Relaxed crystal structures

PtBeSi (P4/nmm), relaxed in r2SCAN:
{"group": "P4/nmm", "origin": 1, "cell": {"a": 4.097, "c": 5.111}, "sites": [["Be", "2a", 0, 0, 0], ["Si", "2b", 0, 0, 0.5], ["Pt", "2c", 0, 0.5, 0.2487]]}

PtBeSi (I-42d), relaxed in r2SCAN:
{"group": "I-42d", "cell": {"a": 5.659, "c": 10.586}, "sites": [["Pt", "8c", 0, 0, 0.2316], ["Be", "8d", 0.2842, 0.25, 0.125], ["Si", "8d", 0.7214, 0.25, 0.125]]}

PdBeSi (F-43m), relaxed in PBEsol:
{"group": "F-43m", "cell": {"a": 5.515}, "sites": [["Be", "4a", 0, 0, 0], ["Pd", "4c", 0.25, 0.25, 0.25], ["Si", "4b", 0.5, 0.5, 0.5]]}

PtBeSi (Pnma), relaxed in r2SCAN:
{"group": "Pnma", "cell": {"a": 5.502, "b": 3.704, "c": 7.676}, "sites": [["Be", "4c", 0.0656, 0.25, 0.6439], ["Si", "4c", 0.1778, 0.25, 0.0359], ["Pt", "4c", 0.2669, 0.25, 0.3412]]}

PtBeSi (Pnma), relaxed in r2SCAN:
{"group": "Pnma", "cell": {"a": 5.404, "b": 3.699, "c": 7.57}, "sites": [["Si", "4c", 0.0825, 0.25, 0.6433], ["Be", "4c", 0.1412, 0.25, 0.0232], ["Pt", "4c", 0.2553, 0.25, 0.3388]]}
